Relaxed point defects in Mg4Ni3Pt9 (Pm-3m)

Each is one defect in a periodic cell, named by the atoms that it adds and removes. Nearby atoms may have rearranged, and its site needn't be the most stable one. Unless it was free, the lattice is the bulk crystal's, which may come from another functional.

One interstitial C atom (CMg16Ni12Pt36, net moment 10.7 μB), relaxed in r2SCAN with the lattice free:
65
Lattice="-7.7567 -7.7567 0 0 7.7567 -7.7567 0 -7.7567 -7.7567" pbc="T T T"
C -7.745 -7.748 -15.507
Ni -7.745 -7.748 -13.603
Mg -5.823 -5.825 -13.585
Pt -3.867 -3.869 -13.585
Mg -1.911 -1.913 -13.585
Pt -7.745 -9.638 -11.614
Pt -5.855 -7.748 -11.614
Pt -7.745 -5.857 -11.614
Pt -3.867 -5.825 -11.629
Pt -5.823 -3.869 -11.629
Pt -1.911 -3.869 -11.629
Pt -3.867 -1.913 -11.629
Pt -1.879 0.009 -11.614
Mg -5.825 -9.668 -9.671
Mg -5.825 -5.827 -9.671
Mg -1.911 -5.825 -9.673
Pt -3.867 -3.869 -9.673
Mg -5.823 -1.913 -9.673
Mg -1.909 -1.911 -9.671
Mg -1.909 1.93 -9.671
Pt -7.745 -11.611 -9.641
Ni -7.745 -7.748 -9.571
Pt -3.881 -7.748 -9.641
Pt -7.745 -3.884 -9.641
Pt -3.852 0.009 -9.641
Ni -7.745 -13.6 -7.75
Pt -5.855 -11.611 -7.75
Ni -7.745 -9.568 -7.75
Pt -3.881 -9.638 -7.75
Ni -5.924 -7.748 -7.75
Ni -1.893 -7.748 -7.75
Ni -7.745 -5.927 -7.75
Pt -3.881 -5.857 -7.75
Pt -5.855 -3.884 -7.75
Pt -1.879 -3.854 -7.75
Ni -7.745 -1.895 -7.75
Pt -3.852 -1.881 -7.75
Ni -5.841 0.009 -7.75
Ni -1.809 0.009 -7.75
Pt -3.852 1.9 -7.75
Pt -1.879 3.873 -7.75
Pt -7.745 -11.611 -5.86
Ni -7.745 -7.748 -5.93
Pt -3.881 -7.748 -5.86
Pt -7.745 -3.884 -5.86
Pt -3.852 0.009 -5.86
Mg -5.825 -9.668 -5.83
Mg -5.825 -5.827 -5.83
Mg -1.911 -5.825 -5.828
Pt -3.867 -3.869 -5.828
Mg -5.823 -1.913 -5.828
Mg -1.909 -1.911 -5.83
Mg -1.909 1.93 -5.83
Pt -7.745 -9.638 -3.887
Pt -5.855 -7.748 -3.887
Pt -7.745 -5.857 -3.887
Pt -3.867 -5.825 -3.872
Pt -5.823 -3.869 -3.872
Pt -1.911 -3.869 -3.872
Pt -3.867 -1.913 -3.872
Pt -1.879 0.009 -3.887
Ni -7.745 -7.748 -1.898
Mg -5.823 -5.825 -1.916
Pt -3.867 -3.869 -1.916
Mg -1.911 -1.913 -1.916
